Relaxed crystal structures

Cu3HfSe4 (P-43m), relaxed in r2SCAN:
{"group": "P-43m", "cell": {"a": 5.69}, "sites": [["Cu", "3c", 0, 0.5, 0.5], ["Hf", "1b", 0.5, 0.5, 0.5], ["Se", "4e", 0.2445, 0.2445, 0.2445]]}

MgHfSe3 (R-3), relaxed in r2SCAN:
{"group": "R-3", "cell": {"a": 6.711, "c": 18.423}, "sites": [["Mg", "6c", 0, 0, 0.3493], ["Hf", "6c", 0, 0, 0.1601], ["Se", "18f", 0.3217, 0.0134, 0.25]]}

Li2HfSe3 (C2/m), relaxed in r2SCANh:
{"group": "C2/m", "cell": {"a": 6.676, "b": 11.556, "c": 6.749, "beta": 109.31}, "sites": [["Hf", "4g", 0, 0.1668, 0], ["Li", "2b", 0, 0.5, 0], ["Li", "2c", 0, 0, 0.5], ["Li", "4h", 0, 0.332, 0.5], ["Se", "4i", 0.2338, 0, 0.2433], ["Se", "8j", 0.2532, 0.327, 0.2402]]}

SrHfSe3 (Pnma), relaxed in r2SCAN:
{"group": "Pnma", "cell": {"a": 7.431, "b": 10.172, "c": 6.998}, "sites": [["Sr", "4c", 0.0878, 0.25, 0.9704], ["Hf", "4b", 0, 0, 0.5], ["Se", "4c", 0.4836, 0.25, 0.1027], ["Se", "8d", 0.3063, 0.0508, 0.6878]]}

MgSc2HfSe6 (R3), relaxed in r2SCAN:
{"group": "R3", "cell": {"a": 6.732, "c": 18.426}, "sites": [["Hf", "3a", 0, 0, 0.159], ["Mg", "3a", 0, 0, 0.3483], ["Sc", "3a", 0, 0, 0.6548], ["Sc", "3a", 0, 0, 0.8425], ["Se", "9b", 0.3138, 0.0002, 0.2486], ["Se", "9b", 0.6783, 0.9856, 0.7486]]}

YbY2HfSe6 (R3), relaxed in r2SCAN:
{"group": "R3", "cell": {"a": 7.062, "c": 19.141}, "sites": [["Hf", "3a", 0, 0, 0.16], ["Yb", "3a", 0, 0, 0.3544], ["Y", "3a", 0, 0, 0.6552], ["Y", "3a", 0, 0, 0.8498], ["Se", "9b", 0.2958, 0.9914, 0.2484], ["Se", "9b", 0.6692, 0.9643, 0.7524]]}

LaYbYHfSe6 (R3), relaxed in r2SCAN:
{"group": "R3", "cell": {"a": 7.213, "c": 18.952}, "sites": [["Hf", "3a", 0, 0, 0.16], ["Yb", "3a", 0, 0, 0.3589], ["Y", "3a", 0, 0, 0.6602], ["La", "3a", 0, 0, 0.8648], ["Se", "9b", 0.2698, 0.9615, 0.2502], ["Se", "9b", 0.6666, 0.9603, 0.7542]]}

CaY2HfSe6 (C2/m), relaxed in r2SCANh:
{"group": "C2/m", "cell": {"a": 6.873, "b": 12.15, "c": 7.194, "beta": 107.81}, "sites": [["Y", "4g", 0, 0.1669, 0], ["Hf", "2b", 0, 0.5, 0], ["Ca", "2c", 0, 0, 0.5], ["Se", "4i", 0.2533, 0, 0.2295], ["Se", "8j", 0.2293, 0.3435, 0.2289]]}

CaLu2HfSe6 (C2/m), relaxed in r2SCAN:
{"group": "C2/m", "cell": {"a": 6.788, "b": 11.908, "c": 7.205, "beta": 107.69}, "sites": [["Lu", "4g", 0, 0.1664, 0], ["Hf", "2b", 0, 0.5, 0], ["Ca", "2c", 0, 0, 0.5], ["Se", "4i", 0.2505, 0, 0.228], ["Se", "8j", 0.2323, 0.3399, 0.2268]]}

CaLu2HfSe6 (C2), relaxed in r2SCAN:
{"group": "C2", "cell": {"a": 6.793, "b": 12.399, "c": 6.828, "beta": 108.62}, "sites": [["Hf", "2a", 0, 0.167, 0], ["Lu", "2a", 0, 0.8437, 0], ["Ca", "2b", 0, 0.3498, 0.5], ["Lu", "2b", 0, 0.6648, 0.5], ["Se", "4c", 0.2299, 0.0142, 0.2415], ["Se", "4c", 0.2474, 0.3177, 0.2397], ["Se", "4c", 0.2505, 0.6836, 0.2391]]}

CaLu2HfSe6 (Cmcm), relaxed in r2SCAN:
{"group": "Cmcm", "cell": {"a": 11.871, "b": 6.762, "c": 14.066}, "sites": [["Hf", "4a", 0, 0, 0], ["Lu", "8e", 0.3336, 0, 0], ["Ca", "4c", 0, 0.6621, 0.25], ["Se", "8f", 0, 0.3245, 0.1116], ["Se", "16h", 0.1596, 0.8402, 0.111]]}
